Relaxed structures: R-3m PtCoO2(0001) on Cmcm Fe3Al2Si4(010)

11 cells of PtCoO2(0001) on 2 of Fe3Al2Si4(010), with [41-50] along [100]; the film is strained by +0.4% and −4.8% in the plane and +1.1% along its normal. The learned potential PET-MAD placed the film on the substrate, for up to three pairs of terminations. DFT then relaxed up to 6 Å on each side of the interface, with the rest of the substrate held and the rest of the film rigid, and the same atoms of each slab alone.

The interface (16 Al, 22 Co, 24 Fe, 44 O, 22 Pt and 32 Si atoms), relaxed in r2SCAN+rVV10:
160
Lattice="7.2413 0 0 0 9.9613 0 0 0 38.4" pbc="T T F"
Al 1.806 1.146 7.651
Al 5.427 1.146 7.651
Al 1.803 3.837 7.652
Al 5.424 3.837 7.652
Fe 3.619 2.492 8.686
Fe 7.24 2.492 8.686
Fe 1.807 6.177 8.705
Fe 5.428 6.177 8.705
Fe 1.808 8.769 8.699
Fe 5.429 8.769 8.699
Si 3.62 0.133 8.995
Si 7.24 0.133 8.995
Si 3.618 4.85 8.997
Si 7.238 4.85 8.997
Si 3.62 7.472 9.47
Si 7.24 7.472 9.47
Si 1.81 2.491 10.032
Si 5.43 2.491 10.032
Si 1.81 5.134 10.698
Si 5.43 5.134 10.698
Si 1.809 9.807 10.695
Si 5.43 9.807 10.695
Fe 3.619 1.243 11.084
Fe 7.239 1.243 11.084
Fe 3.62 3.739 11.086
Fe 7.24 3.739 11.086
Fe 1.81 7.474 11.102
Fe 5.431 7.474 11.102
Al 0 6.086 12.164
Al 3.62 6.086 12.164
Al 3.62 8.861 12.164
Al 7.24 8.861 12.164
Si 1.808 2.491 12.347
Si 5.429 2.491 12.347
Si 1.81 7.471 13.417
Si 5.431 7.471 13.417
Al 0.013 1.065 13.593
Al 3.611 1.087 13.595
Al 0.003 3.915 13.579
Al 3.616 3.899 13.596
Fe 1.736 2.487 14.735
Fe 5.506 2.508 14.657
Fe 3.626 6.248 14.658
Fe 7.235 6.213 14.704
Fe 0 8.72 14.697
Fe 3.63 8.753 14.698
Si 5.427 0.152 15.075
Si 1.789 4.851 15.116
Si 5.44 4.861 15.061
Si 1.823 0.149 15.157
Si 1.833 7.493 15.674
Si 5.433 7.492 15.885
Si 3.61 2.466 15.966
Si 0.024 2.585 16.309
Si 3.624 5.244 16.697
Si 7.196 9.752 16.763
Si 7.197 5.162 16.853
Si 3.684 9.777 16.868
Fe 5.429 1.318 17.028
Fe 5.296 3.725 17.041
Fe 0.156 7.443 17.031
Fe 1.931 3.707 17.13
Fe 3.506 7.497 17.059
Fe 1.822 1.248 17.209
Si 3.619 2.219 18.45
Al 1.634 8.923 18.507
Al 1.993 5.843 18.597
Si 6.409 2.971 18.874
Al 4.848 5.181 18.88
Al 5.917 0.223 18.974
Si 6.952 7.203 19.108
Si 4.052 8.008 19.085
Pt 1.393 3.319 19.747
Pt 1.938 0.668 20.305
Pt 3.906 2.376 20.704
Pt 3.244 5.084 20.699
Pt 0.694 5.907 20.727
Pt 7.203 8.848 20.714
Pt 6.613 1.621 20.783
Pt 5.907 4.182 20.821
Pt 5.283 6.875 20.761
Pt 2.509 7.877 20.752
Pt 4.539 9.594 20.791
O 1.926 0.61 22.891
O 6.543 1.503 22.934
O 3.901 2.416 22.906
O 1.268 3.315 22.929
O 3.24 5.119 22.932
O 0.619 6.01 22.937
O 5.217 6.923 22.917
O 2.565 7.839 22.937
O 7.195 8.763 22.929
O 4.549 9.673 22.929
O 5.881 4.226 22.967
Co 3.47 0.893 23.891
Co 0.859 1.794 23.887
Co 5.45 2.692 23.917
Co 2.813 3.598 23.894
Co 0.202 4.492 23.919
Co 4.794 5.407 23.922
Co 2.163 6.314 23.917
Co 6.777 7.221 23.908
Co 4.133 8.132 23.907
Co 1.505 9.048 23.899
Co 6.113 9.942 23.915
O 0.429 0.265 24.905
O 5.028 1.164 24.908
O 2.404 2.072 24.903
O 7.012 2.966 24.913
O 4.376 3.879 24.912
O 1.755 4.783 24.913
O 6.356 5.698 24.913
O 3.721 6.607 24.909
O 1.085 7.513 24.908
O 5.694 8.41 24.903
O 3.064 9.322 24.902
Pt 0.427 0.266 26.909
Pt 5.035 1.171 26.909
Pt 2.402 2.077 26.909
Pt 7.01 2.983 26.909
Pt 4.377 3.888 26.909
Pt 1.743 4.794 26.909
Pt 6.351 5.699 26.909
Pt 3.718 6.605 26.909
Pt 1.085 7.511 26.909
Pt 5.693 8.416 26.909
Pt 3.06 9.322 26.909
O 0.427 0.272 28.879
O 5.035 1.178 28.879
O 2.402 2.083 28.879
O 7.01 2.989 28.879
O 4.377 3.894 28.879
O 1.744 4.8 28.879
O 6.352 5.706 28.879
O 3.719 6.611 28.879
O 1.085 7.517 28.879
O 5.694 8.422 28.879
O 3.06 9.328 28.879
Co 1.986 0.554 29.912
Co 6.594 1.459 29.912
Co 3.961 2.365 29.912
Co 1.327 3.271 29.912
Co 5.935 4.176 29.912
Co 3.302 5.082 29.912
Co 0.669 5.987 29.912
Co 5.277 6.893 29.912
Co 2.644 7.798 29.912
Co 0.011 8.704 29.912
Co 4.619 9.61 29.912
O 3.534 0.845 30.815
O 0.901 1.75 30.815
O 5.509 2.656 30.815
O 2.876 3.561 30.815
O 0.242 4.467 30.815
O 4.851 5.373 30.815
O 2.217 6.278 30.815
O 6.825 7.184 30.815
O 4.192 8.089 30.815
O 1.559 8.995 30.815
O 6.167 9.9 30.815

The strained slab of R-3m PtCoO2(0001) alone (22 Co, 44 O and 22 Pt atoms), relaxed in r2SCAN+rVV10:
88
Lattice="7.2413 0 0 0 9.9613 0 0 0 23.04" pbc="T T F"
Pt 1.953 0.591 6.565
Pt 6.561 1.496 6.565
Pt 3.928 2.402 6.565
Pt 1.295 3.307 6.565
Pt 5.903 4.213 6.566
Pt 3.27 5.119 6.565
Pt 0.637 6.024 6.565
Pt 5.245 6.93 6.565
Pt 2.612 7.835 6.565
Pt 7.22 8.741 6.565
Pt 4.586 9.646 6.565
O 1.934 0.604 8.624
O 6.543 1.51 8.624
O 3.909 2.416 8.624
O 1.276 3.321 8.624
O 5.884 4.227 8.624
O 3.251 5.132 8.624
O 0.618 6.038 8.624
O 5.226 6.943 8.624
O 2.593 7.849 8.624
O 7.201 8.755 8.624
O 4.567 9.66 8.624
Co 3.49 0.888 9.615
Co 0.857 1.793 9.615
Co 5.465 2.699 9.615
Co 2.832 3.605 9.615
Co 0.199 4.51 9.615
Co 4.807 5.416 9.615
Co 2.174 6.321 9.615
Co 6.782 7.227 9.615
Co 4.149 8.133 9.615
Co 1.516 9.038 9.615
Co 6.124 9.944 9.615
O 0.438 0.267 10.616
O 5.046 1.173 10.616
O 2.413 2.078 10.616
O 7.021 2.984 10.616
O 4.388 3.889 10.616
O 1.755 4.795 10.616
O 6.363 5.7 10.616
O 3.73 6.606 10.616
O 1.096 7.511 10.616
O 5.705 8.417 10.616
O 3.071 9.323 10.616
Pt 0.436 0.272 12.623
Pt 5.044 1.178 12.623
Pt 2.41 2.083 12.623
Pt 7.019 2.989 12.623
Pt 4.385 3.894 12.623
Pt 1.752 4.8 12.623
Pt 6.36 5.705 12.623
Pt 3.727 6.611 12.623
Pt 1.094 7.517 12.623
Pt 5.702 8.422 12.623
Pt 3.069 9.328 12.623
O 0.436 0.279 14.593
O 5.044 1.184 14.593
O 2.411 2.09 14.593
O 7.019 2.995 14.593
O 4.386 3.901 14.593
O 1.752 4.806 14.593
O 6.361 5.712 14.593
O 3.727 6.617 14.593
O 1.094 7.523 14.593
O 5.702 8.429 14.593
O 3.069 9.334 14.593
Co 1.994 0.56 15.627
Co 6.603 1.466 15.627
Co 3.969 2.371 15.627
Co 1.336 3.277 15.627
Co 5.944 4.182 15.627
Co 3.311 5.088 15.627
Co 0.678 5.994 15.627
Co 5.286 6.899 15.627
Co 2.653 7.805 15.627
Co 0.019 8.71 15.627
Co 4.628 9.616 15.627
O 3.543 0.851 16.529
O 0.91 1.756 16.529
O 5.518 2.662 16.529
O 2.885 3.568 16.529
O 0.251 4.473 16.529
O 4.859 5.379 16.529
O 2.226 6.284 16.529
O 6.834 7.19 16.529
O 4.201 8.095 16.529
O 1.568 9.001 16.529
O 6.176 9.907 16.529

The interface (16 Al, 22 Co, 24 Fe, 44 O, 22 Pt and 32 Si atoms), relaxed in r2SCAN+rVV10:
160
Lattice="7.2413 0 0 0 9.9613 0 0 0 35.84" pbc="T T F"
Si 0 7.465 6.675
Si 3.62 7.465 6.675
Al 1.809 1.132 6.822
Al 5.429 1.132 6.822
Al 1.805 3.851 6.822
Al 5.426 3.851 6.822
Fe 0.001 2.492 7.861
Fe 3.621 2.492 7.861
Fe 1.806 6.24 7.898
Fe 5.426 6.24 7.898
Fe 1.807 8.706 7.893
Fe 5.428 8.706 7.893
Si 3.62 0.136 8.19
Si 7.24 0.136 8.19
Si 3.619 4.848 8.191
Si 7.239 4.848 8.191
Si 0 7.475 8.994
Si 3.62 7.475 8.994
Si 1.81 2.491 9.22
Si 5.431 2.491 9.22
Si 1.809 5.119 9.91
Si 5.43 5.119 9.91
Si 1.809 9.823 9.909
Si 5.43 9.823 9.909
Fe 3.62 1.246 10.279
Fe 7.24 1.246 10.279
Fe -0.001 3.737 10.28
Fe 3.62 3.737 10.28
Fe 1.81 7.473 10.324
Fe 5.431 7.473 10.324
Al 0 6.062 11.4
Al 3.62 6.062 11.4
Al 3.62 8.885 11.402
Al 7.24 8.885 11.402
Si 1.809 2.492 11.547
Si 5.43 2.492 11.547
Si 1.803 7.469 12.672
Si 5.436 7.469 12.671
Al 3.619 1.113 12.785
Al 7.239 1.101 12.787
Al -0.001 3.889 12.79
Al 3.619 3.887 12.794
Fe 1.781 2.484 13.895
Fe 5.458 2.484 13.895
Fe 3.62 6.233 13.91
Fe 7.239 6.219 13.924
Fe 0 8.692 13.885
Fe 3.618 8.676 13.905
Si 1.821 0.109 14.239
Si 5.417 0.107 14.24
Si 1.798 4.859 14.28
Si 5.441 4.856 14.279
Si 5.412 7.448 15.071
Si 1.826 7.451 15.073
Si 3.62 2.526 15.207
Si -0.001 2.591 15.366
Si -0.001 9.758 15.84
Si 3.624 5.144 15.918
Si 3.612 9.733 15.926
Si 7.238 5.096 16.005
Fe 1.887 1.237 16.259
Fe 5.357 1.234 16.258
Fe 1.881 3.739 16.287
Fe 5.362 3.737 16.291
Fe 7.239 7.484 16.376
Fe 3.621 7.457 16.514
Si 0.003 1.552 17.512
Al 1.772 5.922 17.512
Al 5.469 5.914 17.537
Al 1.704 9.087 17.541
Al 5.513 9.082 17.517
Si 3.631 2.605 17.59
Pt 5.035 1.077 19.024
Pt 2.216 4.03 19.036
Pt 2.396 1.3 19.069
Pt 4.891 3.843 19.088
Pt 7.137 5.213 19.178
Pt 3.708 6.241 19.195
Pt 3.525 8.835 19.159
Pt 1.284 7.433 19.288
Pt 5.963 7.629 19.295
Pt 0.145 9.89 19.311
Pt 0.012 2.607 19.411
O 5.237 0.795 21.322
O 2.597 1.652 21.316
O 4.623 3.527 21.337
O 1.982 4.369 21.34
O 3.921 6.203 21.35
O 3.288 8.928 21.341
O 6.58 5.291 21.407
O 1.305 7.13 21.411
O 5.913 8.003 21.407
O 0.617 9.817 21.426
O 7.22 2.609 21.484
Co 2.199 0.158 22.346
Co 4.17 1.97 22.311
Co 3.518 4.679 22.336
Co 4.824 9.22 22.341
Co 6.789 1.06 22.39
Co 1.555 2.868 22.37
Co 6.14 3.789 22.399
Co 0.891 5.574 22.363
Co 5.492 6.484 22.371
Co 2.858 7.399 22.359
Co 0.223 8.301 22.399
O 3.756 0.454 23.338
O 3.119 3.153 23.345
O 1.121 1.336 23.366
O 5.699 2.247 23.362
O 0.481 4.057 23.373
O 5.052 4.974 23.364
O 2.449 5.867 23.356
O 7.047 6.76 23.37
O 4.411 7.69 23.354
O 1.794 8.594 23.366
O 6.365 9.487 23.367
Pt 3.753 0.443 25.363
Pt 1.12 1.348 25.363
Pt 5.728 2.254 25.363
Pt 3.095 3.159 25.363
Pt 0.461 4.065 25.363
Pt 5.069 4.971 25.363
Pt 2.436 5.876 25.363
Pt 7.044 6.782 25.363
Pt 4.411 7.687 25.363
Pt 1.778 8.593 25.363
Pt 6.386 9.498 25.363
O 3.753 0.449 27.334
O 1.12 1.355 27.334
O 5.728 2.26 27.334
O 3.095 3.166 27.334
O 0.462 4.071 27.334
O 5.07 4.977 27.334
O 2.437 5.882 27.334
O 7.045 6.788 27.334
O 4.412 7.694 27.334
O 1.778 8.599 27.334
O 6.386 9.505 27.334
Co 5.312 0.731 28.367
Co 2.679 1.636 28.367
Co 0.045 2.542 28.367
Co 4.653 3.447 28.367
Co 2.02 4.353 28.367
Co 6.628 5.259 28.367
Co 3.995 6.164 28.367
Co 1.362 7.07 28.367
Co 5.97 7.975 28.367
Co 3.337 8.881 28.367
Co 0.704 9.786 28.367
O 2.252 0.116 29.27
O 6.86 1.022 29.27
O 4.227 1.927 29.27
O 1.594 2.833 29.27
O 6.202 3.738 29.27
O 3.569 4.644 29.27
O 0.935 5.549 29.27
O 5.543 6.455 29.27
O 2.91 7.361 29.27
O 0.277 8.266 29.27
O 4.885 9.172 29.27

The interface (16 Al, 22 Co, 24 Fe, 44 O, 22 Pt and 32 Si atoms), relaxed in r2SCAN+rVV10:
160
Lattice="7.2413 0 0 0 9.9613 0 0 0 38.4" pbc="T T F"
Si 0.001 2.487 7.495
Si 3.621 2.487 7.495
Al 1.808 1.029 8.621
Al 5.428 1.029 8.621
Al 1.807 3.948 8.625
Al 5.428 3.948 8.625
Si 0 7.466 8.653
Si 3.62 7.466 8.653
Fe 3.617 2.491 9.831
Fe 7.238 2.491 9.831
Fe 1.807 6.251 9.875
Fe 5.428 6.251 9.875
Fe 1.809 8.695 9.871
Fe 5.429 8.695 9.871
Si 3.619 0.145 10.173
Si 7.24 0.145 10.173
Si 3.617 4.836 10.174
Si 7.238 4.836 10.174
Si 0 7.475 10.967
Si 3.62 7.475 10.967
Si 1.808 2.492 11.14
Si 5.429 2.492 11.14
Si 1.81 5.109 11.877
Si 5.431 5.109 11.877
Si 1.81 9.831 11.877
Si 5.431 9.831 11.877
Fe 3.62 1.252 12.251
Fe 7.24 1.252 12.251
Fe 0 3.729 12.251
Fe 3.62 3.729 12.251
Fe 1.811 7.472 12.294
Fe 5.431 7.472 12.294
Al 0 6.074 13.355
Al 3.621 6.074 13.355
Al 0 8.868 13.355
Al 3.621 8.868 13.355
Si 1.81 2.49 13.496
Si 5.431 2.49 13.496
Si 1.812 7.471 14.622
Si 5.43 7.469 14.628
Al 3.628 3.88 14.746
Al 3.614 1.098 14.761
Al 7.235 1.097 14.757
Al 0 3.874 14.754
Fe 1.809 2.498 15.842
Fe 5.428 2.489 15.833
Fe 3.628 6.27 15.827
Fe 0.003 6.23 15.88
Fe 3.611 8.728 15.886
Fe 7.235 8.689 15.867
Si 1.798 0.136 16.235
Si 5.417 0.136 16.235
Si 1.813 4.867 16.191
Si 5.448 4.855 16.211
Si 1.789 7.481 16.982
Si 5.447 7.492 17.003
Si 3.629 2.455 17.314
Si 7.23 2.508 17.314
Si 3.628 5.144 17.774
Si 0.041 5.07 17.907
Si 7.208 9.797 17.866
Si 3.592 9.875 17.924
Fe 1.718 1.261 18.244
Fe 1.922 3.763 18.208
Fe 5.367 3.756 18.238
Fe 5.482 1.24 18.268
Fe 0.013 7.448 18.43
Fe 3.599 7.462 18.365
Al 5.392 5.898 19.278
Al 1.949 5.906 19.373
Al 5.308 8.991 19.43
Al 1.775 9.103 19.445
Pt 3.579 2.2 19.739
Pt 0.096 3.021 19.69
Pt 1.328 0.999 20.916
Pt 5.881 1.174 20.851
Pt 5.161 4.061 20.865
Pt 0 5.933 20.93
Pt 2.268 4.209 20.971
Pt 7.017 8.614 21.008
Pt 4.696 7.16 21.057
Pt 2.217 7.502 21.084
Pt 3.675 9.794 21.079
O 5.947 1.341 23.042
O 5.278 4.048 23.016
O 2.639 4.915 23.024
O 0.025 5.845 23.048
O 1.347 0.477 23.064
O 3.305 2.245 23.085
O 0.689 3.142 23.075
O 4.654 6.794 23.098
O 2.016 7.665 23.128
O 6.642 8.607 23.083
O 3.972 9.497 23.128
Co 0.258 1.642 24.049
Co 4.856 2.53 24.032
Co 6.847 4.318 24.027
Co 4.213 5.223 24.029
Co 2.895 0.745 24.076
Co 2.231 3.418 24.059
Co 1.583 6.123 24.057
Co 6.202 7.053 24.064
Co 3.568 7.963 24.099
Co 0.934 8.885 24.073
Co 5.547 9.793 24.061
O 6.421 2.816 25.047
O 3.8 3.719 25.048
O 5.761 5.526 25.041
O 7.096 0.103 25.058
O 4.462 1.01 25.059
O 1.809 1.91 25.067
O 1.145 4.617 25.052
O 3.139 6.412 25.053
O 0.518 7.337 25.055
O 5.136 8.252 25.063
O 2.483 9.155 25.07
Pt 7.087 0.1 27.059
Pt 4.454 1.006 27.059
Pt 1.821 1.911 27.059
Pt 6.429 2.817 27.059
Pt 3.795 3.722 27.059
Pt 1.162 4.628 27.059
Pt 5.77 5.534 27.059
Pt 3.137 6.439 27.059
Pt 0.504 7.345 27.059
Pt 5.112 8.25 27.059
Pt 2.479 9.156 27.059
O 7.087 0.107 29.03
O 4.454 1.012 29.03
O 1.821 1.918 29.03
O 6.429 2.823 29.03
O 3.796 3.729 29.03
O 1.163 4.634 29.03
O 5.771 5.54 29.03
O 3.137 6.446 29.03
O 0.504 7.351 29.03
O 5.112 8.257 29.03
O 2.479 9.162 29.03
Co 1.404 0.388 30.063
Co 6.013 1.294 30.063
Co 3.379 2.199 30.063
Co 0.746 3.105 30.063
Co 5.354 4.011 30.063
Co 2.721 4.916 30.063
Co 0.088 5.822 30.063
Co 4.696 6.727 30.063
Co 2.063 7.633 30.063
Co 6.671 8.538 30.063
Co 4.038 9.444 30.063
O 2.953 0.679 30.966
O 0.32 1.585 30.966
O 4.928 2.49 30.966
O 2.295 3.396 30.966
O 6.903 4.301 30.966
O 4.269 5.207 30.966
O 1.636 6.112 30.966
O 6.244 7.018 30.966
O 3.611 7.924 30.966
O 0.978 8.829 30.966
O 5.586 9.735 30.966
